Relaxed surfaces of Cs2NaTaTe4 (P42/nnm)

Miller indices refer to the conventional cell with roughly a = 6.7 Å, c = 14.4 Å. A slab's termination, or an adsorbate's site, needn't be the most stable one. Unless it was free, the lattice is the bulk crystal's, which may come from another functional.

A (001) slab (4 Cs, 2 Na, 2 Ta and 8 Te atoms), relaxed in r2SCAN+rVV10 with the first 6 atoms held:
16
Lattice="6.6349 0 0 0 6.6349 0 0 0 31.5383" pbc="T T F"
Te 4.794 1.841 13.546
Te 1.841 4.794 13.546
Cs 1.659 1.659 15.769
Cs 4.976 4.976 15.769
Te 5.158 1.477 17.992
Te 1.477 5.158 17.992
Cs 1.492 5.143 8.723
Te 1.875 1.833 10.399
Te 4.802 4.76 10.399
Na 6.58 0.055 11.974
Ta 3.331 3.304 11.975
Na 3.263 3.372 19.565
Ta 0.013 6.622 19.563
Te 1.485 1.443 21.14
Te 5.192 5.15 21.14
Cs 4.809 1.826 22.815

A (113) slab (12 Cs, 6 Na, 6 Ta and 24 Te atoms), relaxed in r2SCAN+rVV10 with the first 20 atoms held:
48
Lattice="9.3832 0 0 4.6916 20.6851 0 0 0 30.1672" pbc="T T F"
Na 4.692 11.108 12.505
Ta 9.383 11.108 12.505
Na 4.692 19.855 14.224
Ta 9.383 19.855 14.224
Te 9.383 17.286 14.689
Te 2.603 6.768 14.877
Te 6.78 6.768 14.877
Cs 4.692 3.543 15.084
Cs 9.383 3.543 15.084
Te 9.383 10.835 15.101
Cs 7.037 13.885 15.084
Cs 11.729 13.885 15.084
Te 4.692 16.935 15.066
Te 2.603 0.317 15.29
Te 6.78 0.317 15.29
Te 4.692 10.485 15.479
Ta 4.692 7.916 15.943
Na 9.383 7.916 15.943
Ta 4.692 16.662 17.662
Na 9.383 16.662 17.662
Te 9.383 2.798 8.352
Na 4.692 2.269 10.635
Ta 9.383 2.347 10.83
Te 4.692 20.421 11.212
Te 7.29 9.965 11.475
Te 11.477 9.965 11.475
Cs 4.692 6.734 11.646
Cs 9.383 6.697 11.625
Te 9.383 20.115 11.648
Cs 6.948 17.349 11.748
Cs 11.818 17.349 11.748
Te 2.157 3.519 11.881
Te 7.226 3.519 11.881
Te 9.383 13.679 11.996
Te 4.692 14.091 18.171
Te 2.157 3.567 18.286
Te 7.226 3.567 18.286
Cs 7.126 10.421 18.419
Cs 11.64 10.421 18.419
Cs 4.692 0.351 18.522
Cs 9.383 0.388 18.542
Te 4.692 7.656 18.52
Te 6.785 17.806 18.692
Te 11.981 17.806 18.692
Te 9.383 7.349 18.955
Ta 9.383 4.739 19.337
Na 4.692 4.817 19.532
Te 9.383 4.287 21.816

A (114) slab (16 Cs, 8 Na, 8 Ta and 32 Te atoms), relaxed in r2SCAN+rVV10 with the first 30 atoms held:
64
Lattice="9.3832 0 0 0 24.1237 0 0 0 30.2852" pbc="T T F"
Te 2.088 8.541 12.45
Te 7.295 8.541 12.45
Te 4.692 12.534 13.251
Te 0 12.134 13.575
Ta 0 9.525 13.669
Na 4.692 9.525 13.669
Cs 2.346 15.556 13.669
Cs 7.037 15.556 13.669
Na 0 21.587 13.669
Ta 4.692 21.587 13.669
Te 4.692 18.978 13.762
Te 0 18.577 14.086
Te 2.603 22.571 14.887
Te 6.78 22.571 14.887
Cs 0 1.669 15.143
Cs 4.692 1.669 15.143
Te 2.603 4.891 15.398
Te 6.78 4.891 15.398
Te 0 8.885 16.199
Te 4.692 8.484 16.523
Na 0 5.875 16.617
Ta 4.692 5.875 16.617
Cs 2.346 11.906 16.617
Cs 7.037 11.906 16.617
Ta 0 17.937 16.617
Na 4.692 17.937 16.617
Te 0 15.328 16.71
Te 4.692 14.928 17.034
Te 2.088 18.921 17.835
Te 7.295 18.921 17.835
Te 0 1.959 8.277
Cs 0 9.747 9.482
Te 2.59 12.512 9.452
Te 6.793 12.512 9.452
Cs 4.692 9.443 9.806
Na 4.692 0.98 10.606
Ta 0 1.163 10.679
Te 4.692 15.981 10.65
Te 0 22.663 10.743
Na 0 13.321 10.782
Ta 4.692 13.394 10.758
Cs 2.216 19.492 10.954
Cs 7.167 19.492 10.954
Te 4.692 22.181 11.133
Te 2.153 2.165 11.895
Te 7.23 2.165 11.895
Cs 4.692 5.107 12.294
Cs 0 5.208 12.549
Cs 4.692 22.051 18.102
Te 2.159 1.241 18.256
Te 7.224 1.241 18.256
Cs 0 22.146 18.493
Te 4.692 5.276 19.128
Ta 0 2.256 19.465
Te 0 4.893 19.499
Te 4.692 11.239 19.471
Ta 4.692 13.912 19.496
Cs 2.332 8.138 19.603
Cs 7.051 8.138 19.603
Na 4.692 2.301 19.679
Na 0 16.104 19.755
Te 2.569 14.684 20.698
Te 6.814 14.684 20.698
Te 0 1.404 21.837
